Relaxed structures from a DFT study of CCHO adsorbed on Ru(10-15)

They can include metastable forms and reference structures, such as a clean host or a free molecule. Learned potentials proposed many of the starting structures, and made any amorphous part.

A slab (C2HORu80), relaxed in rev-vdW-DF2 with the first 40 atoms held:
84
Lattice="12.5651 0 0 -1.1695 10.7792 0 0 0 22.5" pbc="T T F"
Ru 6.883 0.747 6
Ru 6.591 3.442 6
Ru 6.299 6.136 6
Ru 6.006 8.831 6
Ru 0.308 0.034 6.134
Ru 0.016 2.728 6.134
Ru -0.276 5.423 6.134
Ru -0.569 8.118 6.134
Ru 4.544 1.856 6.804
Ru 4.252 4.551 6.804
Ru 3.96 7.246 6.804
Ru 3.667 9.941 6.804
Ru 10.535 1.143 6.937
Ru 10.242 3.838 6.937
Ru 9.95 6.533 6.937
Ru 9.657 9.227 6.937
Ru 2.498 0.271 7.607
Ru 2.205 2.966 7.607
Ru 1.913 5.661 7.607
Ru 1.621 8.355 7.607
Ru 8.196 2.252 7.741
Ru 7.903 4.947 7.741
Ru 7.611 7.642 7.741
Ru 7.318 10.337 7.741
Ru 0.159 1.381 8.411
Ru -0.134 4.075 8.411
Ru -0.426 6.77 8.411
Ru -0.718 9.465 8.411
Ru 6.149 0.667 8.544
Ru 5.857 3.362 8.544
Ru 5.564 6.057 8.544
Ru 5.272 8.752 8.544
Ru 10.385 2.49 9.214
Ru 10.092 5.185 9.214
Ru 9.8 7.88 9.214
Ru 9.508 10.574 9.214
Ru 3.81 1.777 9.348
Ru 3.518 4.471 9.348
Ru 3.225 7.166 9.348
Ru 2.933 9.861 9.348
Ru 8.357 0.911 10.029
Ru 8.038 3.606 9.998
Ru 7.765 6.291 10.019
Ru 7.468 8.991 10.007
Ru 1.767 0.192 10.116
Ru 1.476 2.883 10.111
Ru 1.182 5.586 10.105
Ru 0.891 8.275 10.115
Ru 6.005 2.019 10.797
Ru 5.707 4.71 10.796
Ru 5.41 7.414 10.794
Ru 5.116 10.091 10.797
Ru 11.971 1.309 10.949
Ru 11.702 3.989 10.948
Ru 11.089 9.38 10.932
Ru 11.385 6.676 10.956
Ru 3.933 0.417 11.637
Ru 3.631 3.116 11.639
Ru 3.339 5.826 11.643
Ru 3.059 8.518 11.633
Ru 9.038 7.794 11.739
Ru 8.745 10.482 11.743
Ru 9.651 2.365 11.765
Ru 9.36 5.151 11.78
Ru 1.578 1.537 12.334
Ru 1.339 4.246 12.307
Ru 0.992 6.916 12.329
Ru 0.691 9.623 12.321
Ru 7.529 0.786 12.474
Ru 6.933 6.243 12.476
Ru 6.678 8.906 12.472
Ru 7.18 3.503 12.584
Ru 11.979 2.649 13.141
Ru 11.677 5.363 13.122
Ru 11.309 8.06 13.085
Ru 11.019 10.716 13.081
Ru 5.296 1.929 13.234
C 9.052 3.746 13.209
Ru 5.002 4.642 13.233
Ru 4.721 7.332 13.232
Ru 4.434 10.02 13.235
C 9.905 3.269 14.239
O 11.02 3.947 14.584
H 9.584 2.499 14.953

A slab (C2HORu80), relaxed in rev-vdW-DF2 with the first 40 atoms held:
84
Lattice="12.5651 0 0 -1.1695 10.7792 0 0 0 22.5" pbc="T T F"
Ru 6.883 0.747 6
Ru 6.591 3.442 6
Ru 6.299 6.136 6
Ru 6.006 8.831 6
Ru 0.308 0.034 6.134
Ru 0.016 2.728 6.134
Ru -0.276 5.423 6.134
Ru -0.569 8.118 6.134
Ru 4.544 1.856 6.804
Ru 4.252 4.551 6.804
Ru 3.96 7.246 6.804
Ru 3.667 9.941 6.804
Ru 10.535 1.143 6.937
Ru 10.242 3.838 6.937
Ru 9.95 6.533 6.937
Ru 9.657 9.227 6.937
Ru 2.498 0.271 7.607
Ru 2.205 2.966 7.607
Ru 1.913 5.661 7.607
Ru 1.621 8.355 7.607
Ru 8.196 2.252 7.741
Ru 7.903 4.947 7.741
Ru 7.611 7.642 7.741
Ru 7.318 10.337 7.741
Ru 0.159 1.381 8.411
Ru -0.134 4.075 8.411
Ru -0.426 6.77 8.411
Ru -0.718 9.465 8.411
Ru 6.149 0.667 8.544
Ru 5.857 3.362 8.544
Ru 5.564 6.057 8.544
Ru 5.272 8.752 8.544
Ru 10.385 2.49 9.214
Ru 10.092 5.185 9.214
Ru 9.8 7.88 9.214
Ru 9.508 10.574 9.214
Ru 3.81 1.777 9.348
Ru 3.518 4.471 9.348
Ru 3.225 7.166 9.348
Ru 2.933 9.861 9.348
Ru 8.335 0.905 10.016
Ru 8.055 3.599 10.01
Ru 7.768 6.296 10.012
Ru 7.469 8.992 10.01
Ru 1.77 0.189 10.117
Ru 1.479 2.89 10.116
Ru 1.182 5.585 10.109
Ru 0.89 8.271 10.109
Ru 5.994 2.018 10.796
Ru 5.711 4.716 10.796
Ru 5.419 7.401 10.797
Ru 5.119 10.095 10.796
Ru 11.987 1.3 10.913
Ru 11.686 3.989 10.943
Ru 11.378 6.688 10.945
Ru 11.099 9.39 10.943
Ru 3.922 0.429 11.637
Ru 3.343 5.819 11.636
Ru 3.05 8.511 11.647
Ru 3.633 3.113 11.654
Ru 9.336 5.098 11.742
Ru 9.041 7.802 11.742
Ru 9.642 2.405 11.753
Ru 8.761 10.499 11.756
Ru 1.576 1.535 12.327
Ru 1.322 4.255 12.317
Ru 0.977 6.923 12.329
Ru 0.739 9.596 12.32
Ru 7.532 0.818 12.512
Ru 7.237 3.537 12.468
Ru 6.973 6.211 12.473
Ru 6.656 8.881 12.47
Ru 11.885 2.638 13.098
Ru 11.623 5.332 13.084
Ru 11.322 8.063 13.083
Ru 11.005 10.753 13.098
Ru 5.28 1.956 13.233
Ru 5.02 4.637 13.226
Ru 4.73 7.328 13.227
Ru 4.405 10.003 13.231
C 10.415 1.13 13.39
O 8.315 0.91 14.486
C 9.578 1.044 14.545
H 10.016 1.093 15.559

A slab (C2HORu80), relaxed in rev-vdW-DF2 with the first 40 atoms held:
84
Lattice="12.5651 0 0 -1.1695 10.7792 0 0 0 22.5" pbc="T T F"
Ru 6.883 0.747 6
Ru 6.591 3.442 6
Ru 6.299 6.136 6
Ru 6.006 8.831 6
Ru 0.308 0.034 6.134
Ru 0.016 2.728 6.134
Ru -0.276 5.423 6.134
Ru -0.569 8.118 6.134
Ru 4.544 1.856 6.804
Ru 4.252 4.551 6.804
Ru 3.96 7.246 6.804
Ru 3.667 9.941 6.804
Ru 10.535 1.143 6.937
Ru 10.242 3.838 6.937
Ru 9.95 6.533 6.937
Ru 9.657 9.227 6.937
Ru 2.498 0.271 7.607
Ru 2.205 2.966 7.607
Ru 1.913 5.661 7.607
Ru 1.621 8.355 7.607
Ru 8.196 2.252 7.741
Ru 7.903 4.947 7.741
Ru 7.611 7.642 7.741
Ru 7.318 10.337 7.741
Ru 0.159 1.381 8.411
Ru -0.134 4.075 8.411
Ru -0.426 6.77 8.411
Ru -0.718 9.465 8.411
Ru 6.149 0.667 8.544
Ru 5.857 3.362 8.544
Ru 5.564 6.057 8.544
Ru 5.272 8.752 8.544
Ru 10.385 2.49 9.214
Ru 10.092 5.185 9.214
Ru 9.8 7.88 9.214
Ru 9.508 10.574 9.214
Ru 3.81 1.777 9.348
Ru 3.518 4.471 9.348
Ru 3.225 7.166 9.348
Ru 2.933 9.861 9.348
Ru 8.351 0.906 10.002
Ru 8.051 3.599 10.012
Ru 7.764 6.298 10.009
Ru 7.476 8.989 10.002
Ru 1.772 0.194 10.114
Ru 1.461 2.882 10.102
Ru 1.189 5.585 10.119
Ru 0.892 8.277 10.119
Ru 5.99 2.017 10.803
Ru 5.684 4.708 10.813
Ru 5.415 7.403 10.796
Ru 5.121 10.097 10.794
Ru 11.973 1.3 10.934
Ru 11.674 3.998 10.933
Ru 11.38 6.689 10.933
Ru 11.089 9.382 10.935
Ru 3.943 0.411 11.642
Ru 3.356 5.831 11.638
Ru 3.679 3.129 11.668
Ru 9.323 5.108 11.744
Ru 9.055 7.809 11.738
Ru 3.043 8.509 11.651
Ru 8.753 10.489 11.739
Ru 9.611 2.4 11.756
Ru 0.989 6.924 12.326
Ru 0.702 9.626 12.327
Ru 1.541 1.47 12.413
Ru 1.244 4.281 12.377
Ru 7.556 0.825 12.464
Ru 7.263 3.518 12.472
Ru 6.968 6.207 12.469
Ru 6.682 8.9 12.462
Ru 11.781 2.643 13.082
Ru 11.568 5.356 13.081
Ru 11.312 8.046 13.081
Ru 10.998 10.732 13.084
Ru 4.747 7.361 13.23
Ru 4.456 10.013 13.228
Ru 5.374 1.893 13.253
C 2.504 2.959 13.348
Ru 5.075 4.668 13.311
C 2.703 3.604 14.59
O 3.747 4.335 14.823
H 2.003 3.463 15.428

A slab (C2HORu80), relaxed in rev-vdW-DF2 with the first 40 atoms held:
84
Lattice="12.5651 0 0 -1.1695 10.7792 0 0 0 22.5" pbc="T T F"
Ru 6.883 0.747 6
Ru 6.591 3.442 6
Ru 6.299 6.136 6
Ru 6.006 8.831 6
Ru 0.308 0.034 6.134
Ru 0.016 2.728 6.134
Ru -0.276 5.423 6.134
Ru -0.569 8.118 6.134
Ru 4.544 1.856 6.804
Ru 4.252 4.551 6.804
Ru 3.96 7.246 6.804
Ru 3.667 9.941 6.804
Ru 10.535 1.143 6.937
Ru 10.242 3.838 6.937
Ru 9.95 6.533 6.937
Ru 9.657 9.227 6.937
Ru 2.498 0.271 7.607
Ru 2.205 2.966 7.607
Ru 1.913 5.661 7.607
Ru 1.621 8.355 7.607
Ru 8.196 2.252 7.741
Ru 7.903 4.947 7.741
Ru 7.611 7.642 7.741
Ru 7.318 10.337 7.741
Ru 0.159 1.381 8.411
Ru -0.134 4.075 8.411
Ru -0.426 6.77 8.411
Ru -0.718 9.465 8.411
Ru 6.149 0.667 8.544
Ru 5.857 3.362 8.544
Ru 5.564 6.057 8.544
Ru 5.272 8.752 8.544
Ru 10.385 2.49 9.214
Ru 10.092 5.185 9.214
Ru 9.8 7.88 9.214
Ru 9.508 10.574 9.214
Ru 3.81 1.777 9.348
Ru 3.518 4.471 9.348
Ru 3.225 7.166 9.348
Ru 2.933 9.861 9.348
Ru 8.341 0.9 10.015
Ru 8.055 3.603 10.008
Ru 7.766 6.291 10.008
Ru 7.474 8.985 10.002
Ru 1.748 0.188 10.106
Ru 1.476 2.893 10.119
Ru 1.185 5.584 10.118
Ru 0.895 8.287 10.132
Ru 5.98 2.017 10.825
Ru 5.712 4.704 10.796
Ru 5.42 7.402 10.79
Ru 5.123 10.085 10.802
Ru 11.96 1.296 10.922
Ru 11.673 4 10.932
Ru 11.383 6.693 10.939
Ru 11.107 9.385 10.937
Ru 3.971 0.429 11.6
Ru 3.633 3.135 11.631
Ru 3.062 8.502 11.645
Ru 9.604 2.412 11.747
Ru 9.343 5.101 11.738
Ru 3.336 5.807 11.654
Ru 9.052 7.787 11.738
Ru 8.72 10.479 11.769
Ru 1.277 4.235 12.33
Ru 0.995 6.935 12.334
Ru 1.519 1.607 12.384
Ru 0.704 9.601 12.435
Ru 7.588 0.81 12.466
Ru 7.264 3.51 12.473
Ru 6.967 6.201 12.468
Ru 6.686 8.904 12.471
Ru 11.867 2.652 13.071
Ru 11.601 5.356 13.08
Ru 11.31 8.053 13.082
Ru 10.881 10.728 13.082
Ru 5.023 4.62 13.22
Ru 4.739 7.312 13.218
C 2.849 0.431 13.33
Ru 5.28 1.963 13.325
Ru 4.476 9.9 13.275
C 3.635 0.924 14.432
O 4.866 0.391 14.717
H 3.195 1.49 15.262

A slab (C2HORu80), relaxed in rev-vdW-DF2 with the first 40 atoms held:
84
Lattice="12.5651 0 0 -1.1695 10.7792 0 0 0 22.5" pbc="T T F"
Ru 6.883 0.747 6
Ru 6.591 3.442 6
Ru 6.299 6.136 6
Ru 6.006 8.831 6
Ru 0.308 0.034 6.134
Ru 0.016 2.728 6.134
Ru -0.276 5.423 6.134
Ru -0.569 8.118 6.134
Ru 4.544 1.856 6.804
Ru 4.252 4.551 6.804
Ru 3.96 7.246 6.804
Ru 3.667 9.941 6.804
Ru 10.535 1.143 6.937
Ru 10.242 3.838 6.937
Ru 9.95 6.533 6.937
Ru 9.657 9.227 6.937
Ru 2.498 0.271 7.607
Ru 2.205 2.966 7.607
Ru 1.913 5.661 7.607
Ru 1.621 8.355 7.607
Ru 8.196 2.252 7.741
Ru 7.903 4.947 7.741
Ru 7.611 7.642 7.741
Ru 7.318 10.337 7.741
Ru 0.159 1.381 8.411
Ru -0.134 4.075 8.411
Ru -0.426 6.77 8.411
Ru -0.718 9.465 8.411
Ru 6.149 0.667 8.544
Ru 5.857 3.362 8.544
Ru 5.564 6.057 8.544
Ru 5.272 8.752 8.544
Ru 10.385 2.49 9.214
Ru 10.092 5.185 9.214
Ru 9.8 7.88 9.214
Ru 9.508 10.574 9.214
Ru 3.81 1.777 9.348
Ru 3.518 4.471 9.348
Ru 3.225 7.166 9.348
Ru 2.933 9.861 9.348
Ru 8.347 0.908 10.008
Ru 8.059 3.596 10.008
Ru 7.766 6.29 10.002
Ru 7.464 8.985 10.015
Ru 1.768 0.198 10.118
Ru 1.477 2.889 10.118
Ru 1.187 5.592 10.132
Ru 0.871 8.272 10.106
Ru 6.004 2.009 10.796
Ru 5.712 4.707 10.79
Ru 5.415 7.39 10.802
Ru 5.103 10.101 10.825
Ru 11.966 1.306 10.932
Ru 11.675 3.998 10.939
Ru 11.399 6.69 10.936
Ru 11.082 9.38 10.922
Ru 3.925 0.44 11.632
Ru 3.355 5.807 11.645
Ru 3.094 8.514 11.6
Ru 9.635 2.406 11.738
Ru 3.628 3.112 11.654
Ru 9.345 5.092 11.738
Ru 8.727 10.496 11.747
Ru 9.012 7.784 11.769
Ru 1.569 1.54 12.33
Ru 1.287 4.24 12.334
Ru 0.996 6.906 12.435
Ru 0.642 9.692 12.384
Ru 7.556 0.814 12.473
Ru 7.259 3.506 12.468
Ru 6.978 6.209 12.471
Ru 6.71 8.894 12.466
Ru 11.893 2.661 13.08
Ru 11.603 5.359 13.082
Ru 11.172 8.033 13.082
Ru 10.989 10.736 13.071
Ru 5.315 1.924 13.22
Ru 5.031 4.617 13.218
Ru 4.768 7.205 13.275
C 1.971 8.515 13.329
Ru 4.402 10.046 13.325
C 2.756 9.007 14.432
O 3.986 8.474 14.716
H 2.316 9.576 15.261
